Relaxed surfaces of LaCa3Fe8As8 (P4/mmm)

Miller indices refer to the conventional cell with roughly a = 5.5 Å, c = 12.2 Å. A slab's termination, or an adsorbate's site, needn't be the most stable one. Unless it was free, the lattice is the bulk crystal's, which may come from another functional.

A (001) slab (32 As, 12 Ca, 32 Fe and 4 La atoms), relaxed in r2SCAN with the first 44 atoms held:
80
Lattice="5.6272 0 0 0 10.8296 0 0 0 40.1225" pbc="T T F"
La 0 0 13.941
Ca 2.814 2.707 13.941
La 0 5.415 13.941
Ca 2.814 8.122 13.941
As 2.814 0 15.564
As 0 2.707 15.584
As 2.814 5.415 15.564
As 0 8.122 15.584
Fe 1.406 1.341 17.004
Fe 4.221 1.341 17.004
Fe 1.406 4.074 17.004
Fe 4.221 4.074 17.004
Fe 1.406 6.756 17.004
Fe 4.221 6.756 17.004
Fe 1.406 9.489 17.004
Fe 4.221 9.489 17.004
As 2.814 2.707 18.416
As 2.814 8.122 18.416
As 0 0 18.451
As 0 5.415 18.451
Ca 2.814 0 20.061
Ca 0 2.707 20.061
Ca 2.814 5.415 20.061
Ca 0 8.122 20.061
As 0 0 21.672
As 2.814 2.707 21.707
As 0 5.415 21.672
As 2.814 8.122 21.707
Fe 1.406 1.341 23.119
Fe 4.221 1.341 23.119
Fe 1.406 4.074 23.119
Fe 4.221 4.074 23.119
Fe 1.406 6.756 23.119
Fe 4.221 6.756 23.119
Fe 1.406 9.489 23.119
Fe 4.221 9.489 23.119
As 0 2.707 24.539
As 0 8.122 24.539
As 2.814 0 24.559
As 2.814 5.415 24.559
La 0 0 26.182
Ca 2.814 2.707 26.182
La 0 5.415 26.182
Ca 2.814 8.122 26.182
Ca 5.626 2.707 8.442
Ca 5.626 8.122 8.442
As 5.626 0 9.365
As 2.812 2.707 9.408
As 5.626 5.415 9.365
As 2.812 8.122 9.408
Fe 1.419 1.336 10.862
Fe 4.205 1.337 10.861
Fe 1.419 4.078 10.862
Fe 4.205 4.078 10.861
Fe 1.419 6.751 10.862
Fe 4.205 6.751 10.861
Fe 1.419 9.493 10.862
Fe 4.205 9.493 10.861
As 2.813 0 12.307
As 5.626 2.707 12.297
As 2.813 5.415 12.307
As 5.626 8.122 12.297
As 2.813 0 27.807
As -0.001 2.707 27.831
As 2.813 5.415 27.807
As -0.001 8.122 27.831
Fe 1.39 1.35 29.262
Fe 4.236 1.35 29.262
Fe 1.39 4.065 29.262
Fe 4.236 4.065 29.262
Fe 1.39 6.764 29.262
Fe 4.236 6.765 29.262
Fe 1.39 9.48 29.262
Fe 4.236 9.48 29.262
As 5.626 0 30.746
As 2.813 2.707 30.727
As 5.626 5.415 30.746
As 2.813 8.122 30.727
Ca 2.813 0 31.688
Ca 2.813 5.415 31.688

A (001) slab (16 As, 6 Ca, 16 Fe and 2 La atoms), relaxed in r2SCAN with the first 20 atoms held:
40
Lattice="5.4148 0 0 0 5.6272 0 0 0 38.5122" pbc="T T F"
La 0 0 13.941
Ca 2.707 2.814 13.941
As 2.707 0 15.584
As 0 2.814 15.564
Fe 1.341 1.406 17.004
Fe 4.074 1.406 17.004
Fe 1.341 4.221 17.004
Fe 4.074 4.221 17.004
As 2.707 2.814 18.416
As 0 0 18.451
Ca 2.707 0 20.061
Ca 0 2.814 20.061
As 0 0 21.672
As 2.707 2.814 21.707
Fe 1.341 1.406 23.119
Fe 4.074 1.406 23.119
Fe 1.341 4.221 23.119
Fe 4.074 4.221 23.119
As 2.707 0 24.539
As 0 2.814 24.559
Ca 2.707 0 8.333
Ca 0 2.814 8.376
As 0 0 9.208
As 2.707 2.814 9.432
Fe 1.277 1.394 10.871
Fe 4.137 1.394 10.871
Fe 1.277 4.234 10.871
Fe 4.138 4.234 10.871
As 2.707 0 12.232
As 0 2.814 12.339
Ca 2.707 2.808 26.303
La 0 5.622 26.278
As 0 2.8 27.803
As 2.707 5.614 27.799
Fe 1.367 1.404 29.28
Fe 4.047 1.404 29.28
Fe 1.349 4.213 29.276
Fe 4.066 4.213 29.276
As 0 0 30.663
As 2.707 2.818 30.678

A (113) slab (32 As, 12 Ca, 32 Fe and 4 La atoms, net moment 0.3 μB), relaxed in r2SCAN:
80
Lattice="7.8093 0 0 3.4543 16.937 0 0 0 25.5279" pbc="T T F"
Fe 9.692 10.971 8.039
As 2.019 8.543 8.144
As 0.296 0.055 8.198
As 4.193 0.056 8.18
Fe 4.097 2.474 8.159
Fe 8.006 2.458 8.209
As 5.93 8.582 8.167
Fe 5.817 10.991 8.185
As 2.139 3.743 8.52
As 7.762 12.252 8.501
As 6.045 3.729 8.578
As 3.82 12.183 8.592
La 4.051 6.235 8.731
Ca 7.945 6.303 8.72
Ca 5.779 14.677 8.74
Ca 9.683 14.686 8.744
Fe 2.25 1.203 9.205
Fe 6.122 1.177 9.19
Fe 3.921 9.699 9.173
Fe 7.9 9.743 9.154
Fe 2.074 8.378 10.599
Fe 5.976 8.396 10.609
Fe 3.821 16.834 10.639
Fe 7.72 16.792 10.623
As 2.156 5.981 11.091
As 6.075 5.993 11.089
As 3.904 14.439 11.116
As 7.806 14.392 11.098
La 8.103 3.421 11.221
Ca 4.207 3.392 11.289
Ca 5.92 11.865 11.252
Ca 9.834 11.889 11.273
As 2.334 0.919 11.643
As 6.208 0.913 11.64
As 4.018 9.417 11.615
As 7.941 9.427 11.586
Fe 4.123 7.048 12.041
Fe 8.024 7.063 12.055
Fe 5.867 15.476 12.061
Fe 9.753 15.472 12.066
Fe 2.242 5.673 13.467
Fe 6.166 5.677 13.462
Fe 3.986 14.101 13.487
Fe 7.895 14.086 13.473
As 2.321 3.294 13.885
As 6.257 3.299 13.888
As 4.091 11.732 13.913
As 7.978 11.723 13.942
Ca 0.449 0.82 14.239
La 4.362 0.791 14.307
Ca 2.189 9.284 14.276
Ca 6.084 9.26 14.255
As 4.206 6.71 14.412
As 8.113 6.757 14.43
As 5.954 15.168 14.437
As 9.844 15.156 14.439
Fe 4.288 4.315 14.889
Fe 8.199 4.357 14.905
Fe 6.035 12.771 14.929
Fe 9.943 12.753 14.919
Fe 2.406 3.009 16.323
Fe 6.343 3.035 16.338
Fe 4.189 11.45 16.355
Fe 8.019 11.406 16.374
Ca 2.331 6.472 16.788
Ca 6.236 6.463 16.784
Ca 7.974 14.846 16.808
La 4.059 14.914 16.797
As 6.419 0.483 16.95
As 4.29 8.966 16.936
As 2.516 0.469 17.007
As 8.157 8.897 17.027
Fe 4.459 1.754 17.318
As 4.359 4.157 17.33
As 8.272 4.156 17.348
Fe 2.293 10.158 17.343
Fe 0.558 1.738 17.369
As 6.09 12.606 17.384
As 9.989 12.567 17.361
Fe 6.227 10.178 17.489
